Relaxed structures from a DFT study of CH2C(CH)CH2 adsorbed on Al/Ir-terminated IrAl(110)

They can include metastable forms and reference structures, such as a clean host or a free molecule. Learned potentials proposed many of the starting structures, and made any amorphous part.

A slab (Al32C4H5Ir32), relaxed in rev-vdW-DF2 with the first 32 atoms held:
73
Lattice="10.4141 0 0 -3.4714 9.8185 0 0 0 22.5" pbc="T T F"
Ir 0.868 1.227 6
Al 3.471 1.227 6
Ir 6.075 1.227 6
Al 8.678 1.227 6
Al 0 3.682 6
Ir 2.603 3.682 6
Al 5.207 3.682 6
Ir 7.81 3.682 6
Ir -0.868 6.136 6
Al 1.736 6.136 6
Ir 4.339 6.136 6
Al 6.943 6.136 6
Al -1.736 8.591 6
Ir 0.868 8.591 6
Al 3.471 8.591 6
Ir 6.075 8.591 6
Al 0 0 8.126
Ir 2.603 0 8.126
Al 5.207 0 8.126
Ir 7.81 0 8.126
Ir -0.868 2.455 8.126
Al 1.736 2.455 8.126
Ir 4.339 2.455 8.126
Al 6.943 2.455 8.126
Al -1.736 4.909 8.126
Ir 0.868 4.909 8.126
Al 3.471 4.909 8.126
Ir 6.075 4.909 8.126
Ir -2.603 7.364 8.126
Al 0 7.364 8.126
Ir 2.603 7.364 8.126
Al 5.207 7.364 8.126
Ir 0.852 1.21 10.18
Ir 6.052 1.253 10.222
Ir 2.613 3.699 10.185
Ir 7.825 3.667 10.222
Ir -0.837 6.134 10.232
Ir 4.332 6.146 10.193
Ir 0.834 8.602 10.232
Ir 6.065 8.59 10.191
Al 3.492 1.204 10.303
Al 8.659 1.224 10.298
Al -0.004 3.707 10.269
Al 5.222 3.695 10.282
Al 1.727 6.144 10.307
Al 6.947 6.14 10.27
Al -1.736 8.582 10.302
Al 3.454 8.598 10.27
Al 1.793 2.388 12.131
Ir -0.88 2.515 12.323
Ir 6.067 4.946 12.281
Ir 2.602 7.381 12.299
Ir 7.778 7.363 12.293
Ir 4.312 9.794 12.295
Ir 4.378 2.484 12.35
Ir 0.796 4.842 12.412
Al 3.464 4.958 12.429
Ir -0.87 9.808 12.399
Al 6.888 9.787 12.413
Al 5.201 0.002 12.511
Al 6.954 2.459 12.539
Al 8.617 4.958 12.517
Al -0.01 7.338 12.558
Al 5.197 7.364 12.57
C 0.938 3.247 13.83
H -0.074 2.886 14.234
C 2.02 2.411 14.273
C 3.398 2.95 14.311
C 1.891 0.93 14.383
H 3.405 4.002 14.643
H 0.87 0.63 14.672
H 4.062 2.372 14.968
H 2.617 0.48 15.072

A slab (Al32C4H5Ir32), relaxed in rev-vdW-DF2 with the first 32 atoms held:
73
Lattice="10.4141 0 0 -3.4714 9.8185 0 0 0 22.5" pbc="T T F"
Ir 0.868 1.227 6
Al 3.471 1.227 6
Ir 6.075 1.227 6
Al 8.678 1.227 6
Al 0 3.682 6
Ir 2.603 3.682 6
Al 5.207 3.682 6
Ir 7.81 3.682 6
Ir -0.868 6.136 6
Al 1.736 6.136 6
Ir 4.339 6.136 6
Al 6.943 6.136 6
Al -1.736 8.591 6
Ir 0.868 8.591 6
Al 3.471 8.591 6
Ir 6.075 8.591 6
Al 0 0 8.126
Ir 2.603 0 8.126
Al 5.207 0 8.126
Ir 7.81 0 8.126
Ir -0.868 2.455 8.126
Al 1.736 2.455 8.126
Ir 4.339 2.455 8.126
Al 6.943 2.455 8.126
Al -1.736 4.909 8.126
Ir 0.868 4.909 8.126
Al 3.471 4.909 8.126
Ir 6.075 4.909 8.126
Ir -2.603 7.364 8.126
Al 0 7.364 8.126
Ir 2.603 7.364 8.126
Al 5.207 7.364 8.126
Ir 0.882 1.223 10.184
Ir 6.071 1.228 10.189
Al 8.677 1.226 10.233
Ir 2.609 3.676 10.19
Al 1.733 6.144 10.238
Ir 4.374 6.1 10.236
Ir -0.9 6.15 10.229
Ir 0.864 8.594 10.195
Ir 6.105 8.581 10.19
Al 3.472 1.224 10.253
Al -0.003 3.69 10.279
Al 5.194 3.664 10.295
Ir 7.764 3.727 10.281
Al 6.945 6.135 10.319
Al -1.723 8.603 10.297
Al 3.469 8.595 10.272
Ir -0.831 2.363 12.237
Ir 2.641 0.031 12.286
Ir 7.83 0.042 12.261
Ir 4.313 2.396 12.283
Ir 0.93 4.943 12.256
Ir 2.582 7.347 12.261
Al 6.907 2.425 12.424
Ir 7.756 7.359 12.389
Al 5.137 7.461 12.364
Al 1.729 2.468 12.529
Al 3.46 4.877 12.47
Ir 6.039 4.945 12.489
Al -0.018 7.379 12.501
Al -3.435 9.798 12.517
Al -1.535 4.85 12.628
Al 1.769 9.79 12.552
C 7.564 4.455 14.06
C 6.778 5.602 14.464
C 7.39 6.951 14.497
H 7.367 3.525 14.617
C 5.371 5.347 14.619
H 4.707 6.178 14.886
H 5.063 4.374 15.01
H -2.063 6.94 15.024
H 6.729 7.693 14.965

A slab (Al32C4H5Ir32), relaxed in rev-vdW-DF2 with the first 32 atoms held:
73
Lattice="10.4141 0 0 -3.4714 9.8185 0 0 0 22.5" pbc="T T F"
Ir 0.868 1.227 6
Al 3.471 1.227 6
Ir 6.075 1.227 6
Al 8.678 1.227 6
Al 0 3.682 6
Ir 2.603 3.682 6
Al 5.207 3.682 6
Ir 7.81 3.682 6
Ir -0.868 6.136 6
Al 1.736 6.136 6
Ir 4.339 6.136 6
Al 6.943 6.136 6
Al -1.736 8.591 6
Ir 0.868 8.591 6
Al 3.471 8.591 6
Ir 6.075 8.591 6
Al 0 0 8.126
Ir 2.603 0 8.126
Al 5.207 0 8.126
Ir 7.81 0 8.126
Ir -0.868 2.455 8.126
Al 1.736 2.455 8.126
Ir 4.339 2.455 8.126
Al 6.943 2.455 8.126
Al -1.736 4.909 8.126
Ir 0.868 4.909 8.126
Al 3.471 4.909 8.126
Ir 6.075 4.909 8.126
Ir -2.603 7.364 8.126
Al 0 7.364 8.126
Ir 2.603 7.364 8.126
Al 5.207 7.364 8.126
Ir 0.894 1.211 10.203
Ir 6.072 1.233 10.206
Ir 2.608 3.697 10.181
Ir 7.845 3.665 10.242
Ir 4.336 6.131 10.191
Ir -0.908 6.151 10.226
Ir 6.094 8.544 10.203
Ir 0.826 8.634 10.231
Al 8.669 1.239 10.286
Al 3.487 1.255 10.301
Al -0.002 3.683 10.303
Al 5.222 3.69 10.265
Al 6.942 6.102 10.3
Al 1.722 6.15 10.266
Al -1.732 8.578 10.28
Al 3.453 8.585 10.254
Al 10.281 0.058 12.24
Ir 4.371 2.523 12.292
Ir 0.879 4.941 12.282
Ir 6.052 4.895 12.302
Ir 2.586 7.379 12.273
Ir 4.271 9.797 12.265
Ir 2.58 0.015 12.396
Ir -0.854 2.434 12.385
Al 1.783 2.545 12.362
Al 5.148 7.315 12.449
Ir -2.567 7.438 12.408
Al 5.186 0.025 12.523
Al -1.738 4.926 12.525
Al 0.025 7.353 12.485
Al 6.956 2.461 12.554
Al 3.461 4.946 12.575
C 7.241 8.611 13.947
C 1.018 0.1 14.142
C 0.189 1.403 14.247
C 2.401 0.053 14.562
H 0.798 2.181 14.735
H 6.43 8.424 14.669
H 9.716 1.219 14.87
H 2.81 0.96 15.016
H -0.72 8.943 15.018

A slab (Al32C4H5Ir32), relaxed in rev-vdW-DF2 with the first 32 atoms held:
73
Lattice="10.4141 0 0 -3.4714 9.8185 0 0 0 22.5" pbc="T T F"
Ir 0.868 1.227 6
Al 3.471 1.227 6
Ir 6.075 1.227 6
Al 8.678 1.227 6
Al 0 3.682 6
Ir 2.603 3.682 6
Al 5.207 3.682 6
Ir 7.81 3.682 6
Ir -0.868 6.136 6
Al 1.736 6.136 6
Ir 4.339 6.136 6
Al 6.943 6.136 6
Al -1.736 8.591 6
Ir 0.868 8.591 6
Al 3.471 8.591 6
Ir 6.075 8.591 6
Al 0 0 8.126
Ir 2.603 0 8.126
Al 5.207 0 8.126
Ir 7.81 0 8.126
Ir -0.868 2.455 8.126
Al 1.736 2.455 8.126
Ir 4.339 2.455 8.126
Al 6.943 2.455 8.126
Al -1.736 4.909 8.126
Ir 0.868 4.909 8.126
Al 3.471 4.909 8.126
Ir 6.075 4.909 8.126
Ir -2.603 7.364 8.126
Al 0 7.364 8.126
Ir 2.603 7.364 8.126
Al 5.207 7.364 8.126
Ir 0.891 1.196 10.222
Ir 6.045 1.251 10.23
Ir 2.636 3.667 10.207
Ir 7.806 3.674 10.21
Ir -0.877 6.14 10.196
Al 1.735 6.12 10.241
Ir 4.349 6.139 10.194
Ir 0.853 8.589 10.193
Ir 6.061 8.609 10.223
Al 3.462 1.222 10.281
Al 8.668 1.224 10.283
Al 0.009 3.683 10.258
Al 5.224 3.695 10.306
Al 6.951 6.152 10.255
Al -1.736 8.595 10.312
Al 3.481 8.586 10.267
Ir 2.559 7.316 12.243
Ir -0.852 2.471 12.254
Ir 0.864 4.931 12.266
Ir 6.116 4.982 12.276
Ir 7.796 7.357 12.295
Al 1.776 9.734 12.331
Ir 4.315 9.808 12.3
Ir 2.666 0.088 12.391
Ir 4.239 2.563 12.371
Al 1.684 2.506 12.479
Al -1.71 4.922 12.54
Al 3.466 4.964 12.512
Al -0.041 7.353 12.479
Al 5.177 7.393 12.515
Al -3.456 9.814 12.5
Al 7.022 2.568 12.625
C 6.47 1.058 13.866
C 4.964 1.312 14.093
C 3.925 0.197 14.265
C 4.56 2.614 14.534
H 0.917 9.084 14.629
H 6.948 0.692 14.787
H 5.335 3.329 14.82
H 3.138 0.494 14.971
H 3.629 2.7 15.102

A slab (Al32C4H5Ir32), relaxed in rev-vdW-DF2 with the first 32 atoms held:
73
Lattice="10.4141 0 0 -3.4714 9.8185 0 0 0 22.5" pbc="T T F"
Ir 0.868 1.227 6
Al 3.471 1.227 6
Ir 6.075 1.227 6
Al 8.678 1.227 6
Al 0 3.682 6
Ir 2.603 3.682 6
Al 5.207 3.682 6
Ir 7.81 3.682 6
Ir -0.868 6.136 6
Al 1.736 6.136 6
Ir 4.339 6.136 6
Al 6.943 6.136 6
Al -1.736 8.591 6
Ir 0.868 8.591 6
Al 3.471 8.591 6
Ir 6.075 8.591 6
Al 0 0 8.126
Ir 2.603 0 8.126
Al 5.207 0 8.126
Ir 7.81 0 8.126
Ir -0.868 2.455 8.126
Al 1.736 2.455 8.126
Ir 4.339 2.455 8.126
Al 6.943 2.455 8.126
Al -1.736 4.909 8.126
Ir 0.868 4.909 8.126
Al 3.471 4.909 8.126
Ir 6.075 4.909 8.126
Ir -2.603 7.364 8.126
Al 0 7.364 8.126
Ir 2.603 7.364 8.126
Al 5.207 7.364 8.126
Ir 0.87 1.235 10.187
Ir 6.114 1.216 10.237
Ir 2.604 3.67 10.188
Ir 7.776 3.694 10.236
Ir -0.869 6.13 10.197
Ir 4.333 6.134 10.201
Al -1.708 8.607 10.245
Ir 0.898 8.564 10.205
Ir 6.064 8.62 10.204
Al 3.49 1.22 10.269
Al 8.668 1.238 10.318
Al -0.016 3.67 10.264
Al 5.212 3.68 10.316
Al 1.716 6.112 10.275
Al 6.947 6.122 10.28
Al 3.465 8.606 10.311
Al 5.265 7.33 12.243
Ir -2.525 7.394 12.237
Ir 2.62 0.006 12.274
Ir 4.33 2.434 12.298
Ir -0.852 2.464 12.301
Ir 0.841 4.852 12.273
Ir 2.543 7.335 12.327
Al 0.051 0.058 12.412
Al 3.438 4.852 12.392
Ir 6.101 4.97 12.406
Ir 4.303 9.757 12.446
Al 5.19 0.005 12.512
Al 6.943 2.445 12.545
Al -1.724 4.904 12.516
Al 0.009 7.353 12.528
Al 1.742 2.434 12.57
C 5.144 8.579 13.993
C 3.234 7.01 14.38
C 4.676 7.266 14.371
H 6.143 8.787 14.423
C 5.593 6.1 14.468
H 6.62 6.388 14.73
H 2.979 6.032 14.812
H 2.665 7.801 14.885
H 5.212 5.278 15.084
